Relaxed surfaces of Ba3GeO (P42/nmc)

Miller indices refer to the conventional cell with roughly a = 10.7 Å, c = 10.7 Å. A slab's termination, or an adsorbate's site, needn't be the most stable one. Unless it was free, the lattice is the bulk crystal's, which may come from another functional.

A (311) slab (96 Ba, 32 Ge and 32 O atoms), relaxed in r2SCAN+rVV10 with the first 75 atoms held:
160
Lattice="15.1063 0 0 -7.5693 25.0494 0 0 0 29.819" pbc="T T F"
Ba -5.491 21.116 12.26
Ba 5.48 8.259 12.416
Ge -3.903 14.908 12.521
Ge 0.124 2.164 12.625
Ba 10.811 2.166 12.623
Ge 7.556 2.273 12.573
Ge 3.771 14.798 12.573
Ba -0.518 14.632 12.651
Ba 2.062 21.337 12.73
Ba 3.596 1.809 12.792
Ba 7.43 14.326 12.795
Ba -2.073 8.48 12.886
Ba 1.722 8.895 12.948
Ba 9.238 8.911 12.896
Ba -1.733 21.121 13.089
Ba 5.857 21.071 13.068
O 0 6.828 13.378
O 7.553 6.828 13.378
O -3.785 19.352 13.378
O 3.768 19.352 13.378
Ba 1.68 17.634 13.688
Ba 9.27 17.583 13.667
Ba 13.384 4.76 13.808
Ba 5.868 4.744 13.86
Ba 2.073 5.175 13.87
Ba 11.51 11.846 13.964
Ba 5.475 17.367 14.026
Ba 0.107 24.378 13.961
Ge -0.124 11.492 14.131
Ba 4.295 11.489 14.132
Ba -7.051 24.073 14.105
Ge 7.55 11.382 14.183
Ge -3.666 23.797 14.235
Ge 3.766 23.907 14.183
Ba 9.626 5.396 14.339
Ba -2.079 17.589 14.496
O 3.779 3.411 14.988
O 11.332 3.411 14.988
O -0.005 15.936 14.988
O 7.548 15.936 14.988
Ba 2.068 14.283 15.479
Ba 13.039 1.426 15.636
Ge 3.655 8.075 15.741
Ge 11.33 7.966 15.793
Ba -4.306 20.383 15.843
Ge 0.113 20.381 15.844
Ge 7.545 20.49 15.793
Ba 7.04 7.8 15.871
Ba 9.621 14.505 15.949
Ba -0.118 7.494 16.015
Ba 3.585 20.026 16.011
Ba 5.485 1.648 16.106
Ba 1.691 2.078 16.116
Ba 9.281 2.062 16.168
Ba -1.691 14.238 16.288
Ba 5.826 14.289 16.308
O -3.779 12.52 16.598
O 3.774 12.52 16.598
O -7.564 25.045 16.598
O -0.011 25.045 16.598
Ba 1.722 10.751 16.887
Ba 9.238 10.801 16.908
Ba -1.733 22.977 17.027
Ba 5.857 22.961 17.079
Ba 2.062 23.392 17.089
Ba 3.962 5.014 17.184
Ba -2.073 10.535 17.246
Ba 7.666 17.546 17.18
Ba 0.508 17.24 17.324
Ge 0.003 4.549 17.403
Ge 7.435 4.659 17.351
Ba 11.854 4.656 17.352
Ge -3.782 17.074 17.403
Ge 3.893 16.964 17.454
Ba -5.491 23.613 17.559
Ba -4.891 19.092 7.971
O -3.808 17.146 8.852
O -0.436 4.14 9.132
Ba -1.76 15.653 9.071
Ba 12.457 3.306 9.356
Ba 3.358 8.387 9.417
Ba 6.932 21.301 9.429
Ba 11.195 8.562 9.528
Ba 0.029 21.023 9.533
Ba 1.572 3.075 9.712
Ba 5.818 15.45 9.69
Ge -3.528 21.522 9.699
Ba 5.508 2.857 9.828
Ba 1.849 15.395 9.84
Ba 9.493 15.621 9.782
Ge 7.699 9.097 9.948
Ge 0.132 9.304 9.955
Ge 3.819 21.871 10.029
Ba 2.055 24.609 10.144
O -0.051 13.913 10.238
Ba -5.507 24.252 10.224
O 3.832 1.109 10.308
O 7.446 13.78 10.277
O 11.432 1.114 10.392
Ba 5.717 11.593 10.383
Ba -1.765 11.757 10.503
Ba -0.209 6.141 10.573
Ba 9.364 11.879 10.681
Ba 3.848 18.775 10.664
Ba 8.034 5.888 10.826
Ge 7.492 18.224 10.83
Ge 0.18 17.996 10.867
Ba -1.968 24.189 10.939
Ge 3.832 5.454 11.049
Ba -3.093 18.353 11.049
Ba 1.837 11.939 11.078
Ba 5.655 24.619 11.282
Ge 11.333 5.857 11.369
O 3.796 10.154 11.536
O 7.657 22.696 11.503
O 11.306 10.303 11.571
O -0.027 22.63 11.639
Ba 5.454 10.684 17.529
O -0.05 9.043 18.388
O 7.45 9.177 18.434
O -3.835 21.729 18.447
O 3.828 21.709 18.379
Ge 0.089 13.394 18.708
Ba 9.475 7.526 18.751
Ba -1.954 19.663 18.774
Ba 14.445 0.975 18.925
Ge 11.085 1.361 18.938
Ge 7.763 13.852 18.911
Ba 2.018 7.585 19.025
Ge 3.7 1.21 19.149
Ba 3.291 13.455 19.14
Ba 7.534 0.603 19.307
Ba 5.653 20.072 19.321
Ba -3.639 13.222 19.419
Ba -5.871 20.277 19.512
O -0.115 18.219 19.567
Ba 1.679 19.91 19.602
O 3.881 5.573 19.701
Ba -2.006 7.461 19.7
O 7.476 18.208 19.675
O 11.407 5.408 19.769
Ba 5.63 7.645 19.831
Ge 0.004 22.608 19.905
Ge 11.148 9.989 20
Ba 9.401 4.061 20.076
Ge 3.591 10.203 20.074
Ba 1.702 3.903 20.162
Ba 5.93 16.343 20.17
Ge 7.373 22.921 20.2
Ba 5.438 3.832 20.315
Ba 9.825 16.35 20.316
Ba 3.727 23.4 20.426
Ba 0.139 10.715 20.464
Ba 7.854 10.954 20.49
Ba -3.126 23.111 20.546
Ba -1.059 15.995 20.616
O -3.293 15.216 20.854
Ba 12.947 3.545 20.966
O -0.004 2.252 21.103
Ba 1.223 0.336 21.911

A (301) slab (96 Ba, 32 Ge and 32 O atoms), relaxed in r2SCAN+rVV10 with the first 70 atoms held:
160
Lattice="10.678 0 0 0 33.7884 0 0 0 29.8486" pbc="T T F"
Ba 0.492 1.072 12.195
Ba 4.846 1.072 12.195
Ba 0.452 18.016 12.211
Ba 4.887 18.016 12.211
Ba 5.599 9.216 12.368
Ba 10.418 9.216 12.368
Ba 2.669 11.705 12.446
Ba 0.26 26.11 12.368
Ba 5.079 26.11 12.368
Ba 2.669 29.104 12.572
Ge 8.008 20.117 12.911
Ge 8.008 3.385 12.965
Ge 2.669 3.548 13.02
O 0 11.832 12.965
O 5.339 11.832 12.965
Ge 2.669 20.28 12.965
O 0 28.727 12.965
O 5.339 28.727 12.965
Ba 8.008 28.35 13.359
Ba 8.008 11.96 13.485
Ba 0.26 14.449 13.563
Ba 5.079 14.449 13.563
Ba 5.599 31.343 13.563
Ba 10.418 31.343 13.563
Ba 5.791 5.649 13.719
Ba 10.226 5.649 13.719
Ba 5.831 22.593 13.736
Ba 10.185 22.593 13.736
Ba 8.008 16.836 14.113
Ba 8.008 0.421 14.315
Ge 8.008 25.186 14.6
O 0 0.007 14.654
O 5.339 0.007 14.654
Ge 8.008 8.454 14.654
Ge 2.669 8.617 14.708
O 0 16.901 14.654
O 5.339 16.901 14.654
Ge 2.669 25.349 14.654
Ba 2.669 33.382 14.993
Ba 2.669 16.967 15.195
Ba 0.492 11.21 15.572
Ba 4.846 11.21 15.572
Ba 0.452 28.154 15.588
Ba 4.887 28.154 15.588
Ba 0.26 2.46 15.744
Ba 5.079 2.46 15.744
Ba 5.599 19.354 15.744
Ba 10.418 19.354 15.744
Ba 2.669 21.843 15.823
Ba 2.669 5.453 15.949
O 0 5.076 16.342
O 5.339 5.076 16.342
Ge 8.008 13.523 16.342
O 0 21.97 16.342
O 5.339 21.97 16.342
Ge 8.008 30.255 16.288
Ge 2.669 30.418 16.342
Ge 2.669 13.686 16.397
Ba 8.008 4.699 16.736
Ba 5.599 7.693 16.94
Ba 10.418 7.693 16.94
Ba 8.008 22.098 16.861
Ba 0.26 24.587 16.94
Ba 5.079 24.587 16.94
Ba 5.791 15.787 17.096
Ba 10.226 15.787 17.096
Ba 5.831 32.731 17.113
Ba 10.185 32.731 17.113
Ba 8.008 26.974 17.49
Ba 8.008 10.559 17.692
Ge 2.669 5.309 8.529
Ge 2.669 22.211 8.537
Ba 2.669 2.076 8.672
Ba 0.45 7.931 8.713
Ba 4.889 7.931 8.713
Ba 0.442 24.855 8.759
Ba 4.897 24.855 8.759
Ba 2.669 18.963 8.852
Ba 0.15 15.992 9.169
Ba 5.189 15.992 9.169
Ba 0.174 32.91 9.182
Ba 5.165 32.91 9.182
O 0.106 1.515 9.648
O 5.233 1.515 9.648
O 0.08 18.39 9.65
O 5.259 18.39 9.65
Ba 8.008 1.714 9.98
Ge 2.669 9.898 9.958
Ba 8.008 18.492 9.967
Ge 8.008 9.921 10.057
Ge 2.669 26.883 10.119
Ge 8.008 26.906 10.091
Ba 5.718 12.192 10.23
Ba 10.299 12.192 10.23
Ba 0.114 21.175 10.229
Ba 5.225 21.175 10.229
Ba 5.678 29.062 10.232
Ba 10.339 29.062 10.232
Ba 0.293 4.259 10.375
Ba 5.046 4.259 10.375
Ba 8.008 6.802 10.835
Ge 8.008 15.22 11.071
Ge 8.008 32.307 11.135
O 5.387 6.738 11.192
O 10.63 6.738 11.192
O 5.354 23.624 11.182
O 10.663 23.624 11.182
Ba 8.008 23.977 11.162
Ge 2.669 15.35 11.306
Ge 2.669 32.299 11.39
Ba 2.669 6.92 11.711
Ba 2.669 23.467 11.662
Ge 8.008 1.621 18.015
O 0.025 10.126 18.123
O 5.314 10.126 18.123
Ge 8.008 18.649 18.133
O 0.051 27.001 18.064
O 5.288 27.001 18.064
Ge 2.669 1.586 18.161
Ba 2.669 9.704 18.172
Ge 2.669 18.661 18.175
Ba 2.669 26.899 18.443
Ba 0.274 4.739 19.032
Ba 5.065 4.739 19.032
Ba 0.298 21.612 19.029
Ba 5.041 21.612 19.029
Ba 5.586 29.534 18.983
Ba 10.431 29.534 18.983
Ba 0.041 12.618 19.24
Ba 5.298 12.618 19.24
Ba 2.669 15.394 19.301
Ba 2.669 32.131 19.316
Ge 8.008 6.751 19.363
Ge 8.008 23.722 19.51
Ge 2.669 6.872 19.605
O 5.396 15.225 19.565
O 10.621 15.225 19.565
Ge 2.669 23.853 19.574
O 5.433 32.122 19.568
O 10.584 32.122 19.568
Ba 5.426 1.056 20.156
Ba 10.591 1.056 20.156
Ba 5.383 17.981 20.188
Ba 10.634 17.981 20.188
Ba 8.008 14.9 20.305
Ba 8.008 31.797 20.509
Ba 5.8 8.914 20.564
Ba 10.217 8.914 20.564
Ba 5.806 25.838 20.599
Ba 10.211 25.838 20.599
Ge 8.008 11.596 20.795
Ge 8.008 28.455 20.758
O 0.031 3.35 21.122
O 5.308 3.35 21.122
O 0.054 20.268 21.147
O 5.285 20.268 21.147
Ba 8.008 3.944 21.25
Ba 8.008 20.861 21.254
Ba 2.669 3.8 21.547
Ba 2.669 20.77 21.593

A (112) slab (72 Ba, 24 Ge and 24 O atoms), relaxed in r2SCAN+rVV10 with the first 44 atoms held:
120
Lattice="15.1009 0 0 0 18.4992 0 0 0 28.9213" pbc="T T F"
Ba 12.894 4.21 12.261
Ba 1.539 5.055 12.299
Ba 9.758 13.46 12.261
Ba 6.011 14.304 12.299
Ba 5.343 4.539 12.727
Ba 2.207 13.789 12.727
Ba 3.775 8.02 13.188
Ba 3.775 17.269 13.188
Ge 7.55 7.621 13.26
Ge 0 16.87 13.26
O 0 3.095 13.4
O 7.55 3.095 13.4
O 0 12.345 13.4
O 7.55 12.345 13.4
Ge 0 7.819 13.54
Ge 7.55 17.068 13.54
Ba 11.326 7.42 13.612
Ba 11.326 16.67 13.612
Ba 9.758 1.65 14.073
Ba 12.894 10.9 14.073
Ba 13.562 1.135 14.501
Ba 2.207 1.98 14.538
Ba 9.09 10.385 14.501
Ba 5.343 11.229 14.538
Ba 6.011 1.404 14.882
Ba 1.539 10.654 14.882
O 3.775 0.013 15.58
O 11.326 0.013 15.58
Ge 3.775 4.638 15.58
Ba 7.918 4.638 15.58
Ge 11.326 4.638 15.58
Ba 14.734 4.638 15.58
O 3.775 9.263 15.58
O 11.326 9.263 15.58
Ge 3.775 13.888 15.58
Ba 7.918 13.888 15.58
Ge 11.326 13.888 15.58
Ba 14.734 13.888 15.58
Ba 6.011 7.872 16.279
Ba 1.539 17.121 16.279
Ba 2.207 7.296 16.623
Ba 5.343 16.546 16.623
Ba 13.562 8.141 16.66
Ba 9.09 17.391 16.66
Ba 14.361 1.897 7.824
Ba 8.29 11.147 7.824
Ba 8.691 1.536 8.061
Ba 13.96 10.785 8.061
Ba 11.177 4.569 9.077
Ba 11.475 13.819 9.077
O 14.97 0.122 9.275
Ba 3.918 3.993 9.298
Ge 7.454 4.431 9.251
Ba 1.984 7.558 9.333
O 0.077 9.12 9.257
O 7.681 9.371 9.275
Ba 3.632 13.243 9.298
Ge 0.096 13.681 9.251
Ba 5.567 16.807 9.333
O 7.474 18.369 9.257
Ge 15.011 4.666 9.447
Ge 7.641 13.916 9.447
Ba 6.041 7.374 9.939
Ba 1.51 16.624 9.939
Ba 9.699 8.222 10.199
Ba 12.952 17.471 10.199
Ba 13.515 7.598 10.479
Ba 9.137 16.848 10.479
Ge 11.017 1.639 10.88
O 3.747 6.096 10.911
Ge 11.634 10.889 10.88
O 3.803 15.345 10.911
O 11.288 6.099 11.103
O 11.364 15.348 11.103
Ba 0.552 1.547 11.296
Ba 7.092 1.469 11.286
Ba 0.459 10.719 11.286
Ba 6.998 10.797 11.296
Ge 3.821 1.667 11.628
Ge 3.73 10.916 11.628
Ba 9.026 4.809 12.014
Ba 13.625 14.059 12.014
Ba 9.792 7.52 17.031
Ba 12.859 16.769 17.031
Ge 15.093 1.577 17.457
Ge 7.558 10.827 17.457
Ba 11.546 1.762 17.627
Ba 11.105 11.011 17.627
Ba 3.739 1.44 17.757
Ba 3.812 10.689 17.757
O 15.095 6.229 17.939
O 7.557 15.478 17.939
Ge 7.413 1.715 17.992
O 7.558 6.381 17.968
Ge 0.138 10.964 17.992
O 15.093 15.63 17.968
Ba 5.243 4.962 18.681
Ba 2.308 14.211 18.681
Ba 12.803 4.937 19.027
Ba 9.848 14.187 19.027
Ba 1.553 4.196 19.055
Ba 5.997 13.446 19.055
Ba 9.006 4.438 19.319
Ba 13.646 13.688 19.319
Ge 3.75 7.939 19.622
Ge 11.553 7.882 19.638
Ge 11.098 17.132 19.638
Ge 3.8 17.189 19.622
O 3.716 3.163 19.74
Ba 7.293 8.395 19.744
O 3.834 12.412 19.74
Ba 0.258 17.645 19.744
O 11.084 3.157 19.769
Ba 0.228 8.033 19.768
O 11.567 12.407 19.769
Ba 7.322 17.282 19.768
Ba 4.758 1.636 21.162
Ba 2.793 10.886 21.162
Ba 10.637 1.336 21.256
Ba 12.014 10.586 21.256

A (211) slab (72 Ba, 24 Ge and 24 O atoms), relaxed in r2SCAN+rVV10 with the first 40 atoms held:
120
Lattice="15.1063 0 0 -0.0108 18.4992 0 0 0 28.5204" pbc="T T F"
Ba 13.039 1.537 12.325
Ba 13.033 10.787 12.325
Ba 1.722 11.206 12.314
Ba 9.238 11.213 12.26
Ba 11.51 14.289 12.801
Ba 4.295 13.967 13.028
Ge 14.982 13.969 13.027
Ge 7.556 4.62 13.097
O 0 9.245 13.097
O 7.553 9.245 13.097
Ge 7.55 13.87 13.097
O -0.005 18.495 13.097
O 7.548 18.495 13.097
Ge 0.124 4.521 13.167
Ba 10.811 4.524 13.165
Ba 3.596 4.201 13.393
Ba 5.868 7.278 13.934
Ba 13.384 7.284 13.88
Ba 2.073 7.703 13.869
Ba 2.068 16.953 13.869
Ba 9.626 8.003 14.293
Ba 9.621 17.253 14.293
Ba 13.416 17.049 14.672
Ba 5.826 17.103 14.684
Ba 7.677 1.962 14.976
Ba 0.518 1.686 15.171
Ge 3.655 10.885 15.207
Ge 3.903 1.437 15.347
Ge 11.335 1.536 15.277
O 3.779 6.161 15.277
O 11.332 6.161 15.277
Ge 11.33 10.786 15.277
O 3.774 15.411 15.277
O 11.327 15.411 15.277
Ba 7.04 10.636 15.383
Ba 14.988 10.36 15.578
Ba 1.722 13.719 15.869
Ba 9.238 13.772 15.881
Ba 13.039 4.319 16.261
Ba 13.033 13.569 16.261
Ba 0.791 17.199 7.532
Ba 5.602 16.907 7.948
Ba 6.293 7.97 7.971
Ba 9.219 17.188 8.026
Ba 12.011 1.35 8.741
Ba 3.784 1.524 8.818
O 7.47 15.544 8.815
Ge 7.287 1.248 8.897
Ba 3.056 10.474 8.867
Ge 0.077 1.56 8.972
O 7.476 6.129 9.019
O 15.07 15.545 8.981
Ba 11.299 10.2 9.062
Ba 9.144 4.311 9.156
O 15.063 6.066 9.236
Ge 7.737 10.714 9.177
Ba 13.267 13.773 9.295
Ge 15.094 11.227 9.392
Ba 5.765 13.341 9.354
Ba 1.873 4.867 9.466
Ba 9.316 13.702 9.667
Ba 1.855 14.161 10.009
Ba 13.243 4.87 10.182
Ba 5.669 4.829 10.329
Ba 0.01 8.134 10.481
O 11.262 2.902 10.604
O 3.803 12.245 10.687
O 11.24 12.317 10.749
Ge 3.774 17.036 10.731
Ge 3.887 7.669 10.843
Ge 11.051 17.006 10.766
O 3.777 2.965 10.851
Ba 8.273 7.706 10.936
Ba 14.459 16.911 11.017
Ge 11.503 7.706 11.271
Ba 7.346 16.584 11.264
Ba 9.325 1.362 11.526
Ba 1.631 1.551 11.674
Ba 5.54 10.458 11.84
Ba 5.539 1.305 11.993
Ba 5.438 4.531 16.576
Ba 9.307 5.078 16.583
Ba 1.683 5.057 16.676
Ba 5.504 13.949 16.662
Ba 4.017 8.079 17.116
Ge -0.008 16.824 17.234
Ba 12.031 7.784 17.343
Ge 7.619 16.766 17.439
Ba 3.144 16.947 17.44
O 7.527 3.166 17.569
Ge 7.493 7.727 17.61
O 0.038 12.354 17.579
Ge 0.256 7.815 17.698
O 7.453 12.39 17.686
O 0.052 3.256 17.787
Ba 11.215 16.553 17.906
Ba 5.996 0.998 18.189
Ba 9.527 10.626 18.245
Ba 9.963 1.605 18.434
Ba 2.069 11.03 18.458
Ba 13.746 0.954 18.681
Ba 2.473 1.984 18.95
Ge 11.309 13.388 19.035
O 11.646 0.105 19.107
Ge 11.21 4.751 19.243
Ba 5.605 11.235 19.227
Ba 13.219 10.826 19.337
Ge 3.551 13.908 19.285
Ba 0.043 14.385 19.341
O 11.379 9.164 19.358
O 3.996 18.484 19.39
Ge 3.939 5.018 19.473
Ba 8.209 14.159 19.509
Ba 7.528 4.452 19.645
O 3.913 9.152 19.557
Ba 14.435 4.821 19.653
Ba 2.097 7.642 20.395
Ba 5.734 7.68 20.391
Ba 4.828 16.599 20.63
Ba 10.336 7.534 20.696

A (310) slab (96 Ba, 32 Ge and 32 O atoms), relaxed in r2SCAN+rVV10 with the first 52 atoms held:
160
Lattice="10.6856 0 0 0 33.7667 0 0 0 29.008" pbc="T T F"
Ba 2.671 13.835 12.129
Ba 8.014 30.719 12.129
Ba 5.058 10.831 12.38
Ba 5.628 27.715 12.38
Ba 5.11 3 12.654
Ba 5.576 19.883 12.654
Ba 0.285 2.103 12.952
Ba 10.4 18.987 12.952
Ba 8.014 8.606 13.325
Ba 0.233 11.13 13.276
Ba 2.671 25.489 13.325
Ba 10.452 28.013 13.276
Ge 2.671 0 13.653
Ge 8.014 0 13.653
O 0 8.442 13.653
O 5.343 8.442 13.653
Ge 2.671 16.883 13.653
Ge 8.014 16.883 13.653
O 0 25.325 13.653
O 5.343 25.325 13.653
Ba 10.452 5.753 14.03
Ba 2.671 8.277 13.982
Ba 0.233 22.637 14.03
Ba 8.014 25.161 13.982
Ba 10.4 14.78 14.355
Ba 0.285 31.663 14.355
Ba 5.576 13.884 14.653
Ba 5.11 30.767 14.653
Ba 5.628 6.052 14.927
Ba 5.058 22.936 14.927
Ba 8.014 3.048 15.178
Ba 2.671 19.932 15.178
O 0 3.377 15.342
O 5.343 3.377 15.342
Ge 2.843 11.818 15.342
Ge 8.186 11.818 15.342
O 0 20.26 15.342
O 5.343 20.26 15.342
Ge 2.5 28.702 15.342
Ge 7.843 28.702 15.342
Ba 2.671 3.705 15.506
Ba 8.014 20.589 15.506
Ba 5.058 0.701 15.757
Ba 5.628 17.585 15.757
Ba 5.576 9.753 16.03
Ba 5.11 26.636 16.03
Ba 10.4 8.857 16.329
Ba 0.285 25.74 16.329
Ba 0.233 1 16.653
Ba 2.671 15.359 16.702
Ba 10.452 17.883 16.653
Ba 8.014 32.243 16.702
Ba 5.51 0.193 7.845
Ba 5.175 17.076 7.845
Ba 5.421 9.308 8.231
Ba 5.265 26.191 8.231
Ba 2.449 6.936 8.474
Ba 8.237 23.82 8.474
O 5.348 6.896 8.733
O 5.338 23.779 8.733
Ba 8.267 7.05 8.769
Ba 2.418 23.933 8.769
Ba 5.501 4.274 9.036
O 0.049 6.632 8.961
Ba 5.185 21.157 9.036
O 10.636 23.516 8.961
Ge 7.621 15.322 9.104
Ge 3.065 32.205 9.104
Ba 5.25 13.042 9.25
Ge 2.898 15.265 9.203
Ba 5.436 29.926 9.25
Ge 7.787 32.149 9.203
Ba 0.431 12.297 9.352
Ba 10.254 29.18 9.352
Ba 10.622 4.295 9.936
Ba 0.064 21.178 9.936
Ba 2.649 1.601 10.044
Ba 8.036 18.485 10.044
O 5.337 1.837 10.077
O 5.349 18.721 10.077
Ge 2.842 9.991 10.15
Ge 7.843 26.875 10.15
Ge 7.91 10.015 10.32
Ba 10.595 15.938 10.332
Ge 2.775 26.898 10.32
Ba 0.091 32.821 10.332
Ba 8.045 1.528 10.548
O 0.035 1.694 10.468
Ba 2.641 18.411 10.548
O 10.65 18.577 10.468
Ba 0.21 8.204 10.976
Ba 10.475 25.087 10.976
Ba 5.132 7.194 11.312
Ba 5.554 24.077 11.312
Ba 5.498 16.113 11.559
Ba 5.188 32.996 11.559
Ba 8.085 13.192 11.73
O 0.069 13.347 11.725
Ba 2.601 30.076 11.73
O 10.616 30.231 11.725
Ge 7.863 5.064 11.879
Ge 2.822 21.947 11.879
Ge 2.549 5.099 11.986
O 5.371 13.438 12.001
Ge 8.137 21.983 11.986
O 5.314 30.322 12.001
O 10.644 15.281 16.987
O 0.041 32.164 16.987
Ge 2.585 6.791 17.179
Ge 7.978 6.78 17.242
Ge 2.708 23.664 17.242
Ge 8.101 23.675 17.179
Ba 7.956 15.205 17.329
O 5.312 15.376 17.271
Ba 2.73 32.088 17.329
O 5.374 32.259 17.271
Ba 0.072 12.633 17.429
Ba 10.613 29.517 17.429
Ba 10.466 4.609 17.666
Ba 0.22 21.493 17.666
Ba 5.56 3.653 18.013
Ba 5.126 20.536 18.013
Ba 2.717 10.285 18.402
Ba 7.969 27.169 18.402
O 5.373 10.161 18.519
O 5.313 27.044 18.519
Ge 2.733 1.812 18.646
Ge 7.952 18.695 18.646
Ge 8.28 1.802 18.7
Ba 5.33 12.799 18.689
Ge 2.406 18.685 18.7
Ba 5.356 29.683 18.689
Ba 8.017 10.329 18.801
Ba 2.668 27.212 18.801
O 0.03 10.01 18.903
O 10.655 26.893 18.903
Ba 5.306 7.578 19.151
Ba 5.38 24.462 19.151
Ba 4.964 16.485 19.611
Ba 5.722 33.368 19.611
Ge 2.428 13.486 19.743
Ge 8.257 30.369 19.743
Ba 0.147 7.535 19.847
Ba 0.143 15.668 19.755
Ba 10.538 24.418 19.847
Ba 10.542 32.551 19.755
Ge 8.425 13.369 19.935
Ge 2.261 30.252 19.935
O 5.413 5.205 20.063
O 5.272 22.089 20.063
Ba 2.954 4.773 20.238
O 0.026 4.883 20.246
Ba 7.732 21.656 20.238
O 10.66 21.767 20.246
Ba 7.826 4.848 20.483
Ba 2.859 21.731 20.483
Ba 0.137 2.485 20.715
Ba 10.548 19.368 20.715
Ba 0.187 11.599 21.128
Ba 10.499 28.483 21.128

A (301) slab (96 Ba, 32 Ge and 32 O atoms), relaxed in r2SCAN+rVV10 with the first 68 atoms held:
160
Lattice="10.678 0 0 0 33.7884 0 0 0 29.3077" pbc="T T F"
Ba 0.492 4.447 12.195
Ba 4.846 4.447 12.195
Ba 0.452 21.39 12.211
Ba 4.887 21.39 12.211
Ba 5.599 12.59 12.368
Ba 10.418 12.59 12.368
Ba 2.669 15.079 12.446
Ba 0.26 29.485 12.368
Ba 5.079 29.485 12.368
Ba 2.669 32.478 12.572
Ge 8.008 23.491 12.911
Ge 8.008 6.76 12.965
Ge 2.669 6.923 13.02
O 0 15.207 12.965
O 5.339 15.207 12.965
Ge 2.669 23.654 12.965
O 0 32.101 12.965
O 5.339 32.101 12.965
Ba 8.008 31.724 13.359
Ba 8.008 15.335 13.485
Ba 5.599 0.929 13.563
Ba 10.418 0.929 13.563
Ba 0.26 17.824 13.563
Ba 5.079 17.824 13.563
Ba 5.791 9.024 13.719
Ba 10.226 9.024 13.719
Ba 5.831 25.967 13.736
Ba 10.185 25.967 13.736
Ba 8.008 20.21 14.113
Ba 8.008 3.795 14.315
Ge 8.008 28.56 14.6
O 0 3.382 14.654
O 5.339 3.382 14.654
Ge 8.008 11.829 14.654
Ge 2.669 11.992 14.708
O 0 20.276 14.654
O 5.339 20.276 14.654
Ge 2.669 28.723 14.654
Ba 2.669 2.968 14.993
Ba 2.669 20.342 15.195
Ba 0.492 14.585 15.572
Ba 4.846 14.585 15.572
Ba 0.452 31.528 15.588
Ba 4.887 31.528 15.588
Ba 0.26 5.834 15.744
Ba 5.079 5.834 15.744
Ba 5.599 22.728 15.744
Ba 10.418 22.728 15.744
Ba 2.669 25.217 15.823
Ba 2.669 8.828 15.949
Ge 2.669 0.004 16.342
O 0 8.451 16.342
O 5.339 8.451 16.342
Ge 8.008 16.898 16.342
O 0 25.345 16.342
O 5.339 25.345 16.342
Ge 8.008 33.629 16.288
Ge 2.669 17.061 16.397
Ba 8.008 8.074 16.736
Ba 5.599 11.067 16.94
Ba 10.418 11.067 16.94
Ba 8.008 25.473 16.861
Ba 0.26 27.962 16.94
Ba 5.079 27.962 16.94
Ba 5.831 2.317 17.113
Ba 10.185 2.317 17.113
Ba 5.791 19.162 17.096
Ba 10.226 19.162 17.096
Ba 2.85 16.13 7.978
Ba 2.852 32.976 7.973
O 4.939 16.888 8.322
O 4.913 33.774 8.354
Ge 2.699 8.709 8.524
Ge 2.7 25.604 8.528
Ba 2.826 5.386 8.7
Ba 0.399 11.328 8.712
Ba 4.913 11.337 8.727
Ba 0.392 28.25 8.768
Ba 4.921 28.261 8.778
Ba 2.781 22.273 8.917
Ba 5.244 2.278 9.11
Ba 0.028 2.594 9.148
Ba 5.325 19.159 9.078
Ba 0.025 19.46 9.135
O 0.029 4.951 9.686
O 5.214 5.047 9.704
O 0.059 21.834 9.683
O 5.269 21.935 9.72
Ge 2.637 13.402 9.813
Ba 7.917 5.099 10.013
Ge 8.119 13.157 10.005
Ba 7.935 21.862 10.021
Ge 8.167 30.138 10.043
Ge 2.651 30.371 9.981
Ba 5.97 15.642 10.169
Ba 0.117 24.524 10.151
Ba 5.295 24.591 10.156
Ba 5.966 32.536 10.194
Ba 0.311 7.594 10.315
Ba 10.191 15.642 10.328
Ba 10.231 32.528 10.333
Ba 5.041 7.666 10.401
Ba 8.023 10.117 10.872
Ge 2.587 18.617 11.15
Ge 8.052 1.884 11.231
O 10.648 10.108 11.212
O 5.377 10.17 11.218
Ge 8.111 18.589 11.181
O 0.006 26.991 11.206
O 5.35 27.049 11.202
Ba 8.023 27.296 11.219
Ge 2.564 1.824 11.261
Ba 2.665 26.794 11.649
Ba 2.649 10.29 11.696
Ba 7.988 30.262 17.612
Ba 8.004 13.758 17.659
Ge 7.903 4.94 18.047
Ge 2.713 4.88 18.077
Ba 2.684 13.256 18.089
O 0.011 13.503 18.105
O 5.345 13.561 18.102
Ge 2.772 21.963 18.127
O 0.038 30.382 18.089
O 5.309 30.444 18.095
Ge 7.926 21.935 18.158
Ba 2.684 30.435 18.435
Ba 10.38 32.885 18.907
Ba 4.892 8.024 18.975
Ba 4.852 24.91 18.98
Ba 5.65 32.957 18.993
Ba 0.627 8.016 19.113
Ba 0.631 24.909 19.139
Ba 5.456 16.028 19.157
Ba 10.634 15.961 19.152
Ba 2.578 1.664 19.295
Ge 7.99 10.181 19.326
Ge 2.828 10.414 19.264
Ba 2.596 18.69 19.287
Ge 2.78 27.395 19.303
Ge 7.976 27.15 19.495
O 10.553 1.716 19.604
O 5.368 1.812 19.622
O 10.608 18.617 19.588
O 5.398 18.718 19.624
Ba 5.367 4.169 20.16
Ba 10.583 4.486 20.198
Ba 5.364 21.091 20.173
Ba 10.664 21.393 20.229
Ba 8.12 18.279 20.391
Ba 5.731 12.302 20.54
Ba 10.26 12.291 20.53
Ba 8.165 1.378 20.608
Ba 5.738 29.224 20.596
Ba 10.252 29.215 20.581
Ge 8.039 14.948 20.779
Ge 8.038 31.843 20.784
O 10.252 6.778 20.954
O 10.278 23.664 20.986
Ba 8.191 7.576 21.335
Ba 8.189 24.422 21.33
